Relaxed point defects in AgAlS2 (I-42d)

Each is one defect in a periodic cell, named by the atoms that it adds and removes. Nearby atoms may have rearranged, and its site needn't be the most stable one. Unless it was free, the lattice is the bulk crystal's, which may come from another functional.

One Ag vacancy (Ag11Al12S24, charge -1), relaxed in r2SCAN:
47
Lattice="-8.5957 2.8652 -5.1716 -2.8652 8.5957 5.1716 2.8652 8.5957 -5.1716" pbc="T T T"
Ag -5.776 8.67 -7.832
S -7.134 6.923 -6.489
S -4.295 10.303 -6.487
S -7.178 12.631 -6.472
Al -5.751 5.705 -5.166
Ag -8.597 8.567 -5.157
Ag -2.844 8.616 -5.191
Al -5.738 11.458 -5.194
S -6.934 4.223 -3.991
S 1.202 7.237 -3.976
S -4.554 7.166 -3.902
S -6.905 10.035 -3.874
S -1.177 10.047 -3.878
S -4.566 12.892 -3.894
S -6.897 15.761 -3.881
Ag -8.551 5.661 -2.663
Al -5.746 2.89 -2.646
Ag -2.866 5.729 -2.579
Al -5.729 8.586 -2.595
Al 0.018 8.575 -2.637
Ag -2.883 11.463 -2.581
Al -5.732 14.327 -2.593
Ag -8.664 11.408 -2.521
Al 0.032 14.351 -2.531
S -4.308 4.027 -1.299
S -7.173 7.413 -1.315
S -1.421 7.434 -1.297
S -4.304 9.755 -1.28
S -7.167 13.153 -1.312
S -1.449 13.157 -1.298
S -4.29 15.488 -1.302
S -1.349 1.666 -1.187
S -10.096 9.809 -1.183
Al -2.837 2.855 -0.026
Ag -5.715 5.746 0.005
Al -8.614 8.609 -0.029
Al -2.857 8.591 0.014
Ag -5.758 11.46 0.02
Ag -0.002 11.479 0.002
Al -2.85 14.348 0.03
S -1.709 4.298 1.319
S -4.026 7.159 1.31
S -7.41 9.991 1.315
S -1.699 10.035 1.304
S -4.032 12.881 1.294
Al -2.887 11.447 2.634
Ag -5.657 8.653 2.675

One Ag vacancy (Ag11Al12S24, charge +1), loosely relaxed in r2SCAN:
47
Lattice="-8.5957 2.8652 -5.1716 -2.8652 8.5957 5.1716 2.8652 8.5957 -5.1716" pbc="T T T"
Ag -5.829 8.643 -7.786
Al -2.736 11.279 -7.696
Ag -6.336 14.78 -7.27
S -7.116 6.831 -6.489
S -7.146 12.571 -6.547
S -4.267 10.204 -6.445
Al -5.696 5.565 -5.318
Al -5.699 11.452 -5.234
Ag -8.487 14.296 -5.174
Ag -2.981 8.451 -5.041
S -6.807 3.668 -4.292
S 1.216 7.19 -4.004
S -4.547 12.945 -3.974
S -6.918 10.035 -3.948
S -1.197 10.017 -3.937
S -6.87 15.894 -3.915
S -4.726 6.946 -3.812
Al -0.666 14.03 -3.116
Al 0.011 8.547 -2.707
Ag -2.863 11.501 -2.679
Al -5.703 14.396 -2.673
Ag -2.82 5.679 -2.621
Al -5.782 8.586 -2.649
Ag -8.55 11.436 -2.621
Ag -2.623 17.115 -2.064
S -1.425 7.403 -1.367
S -4.295 9.762 -1.414
S -7.041 13.121 -1.393
S -4.337 4.057 -1.284
S -7.312 7.602 -1.291
S -1.433 13.137 -1.272
S -4.33 15.478 -1.247
S -1.204 1.67 -1.072
S -9.788 10.658 -0.507
Al -2.844 2.794 -0.093
Ag 0.072 5.721 -0.139
Al -2.833 8.628 -0.122
Ag -5.767 5.862 -0.022
Ag -5.705 11.41 -0.022
Al -2.895 14.321 0.048
Al -8.439 8.876 0.233
S -1.812 4.411 1.164
S -4.16 7.349 1.249
S -1.669 10.003 1.237
S -4.026 12.821 1.296
S -7.042 9.931 1.588
Al -2.859 11.391 2.593
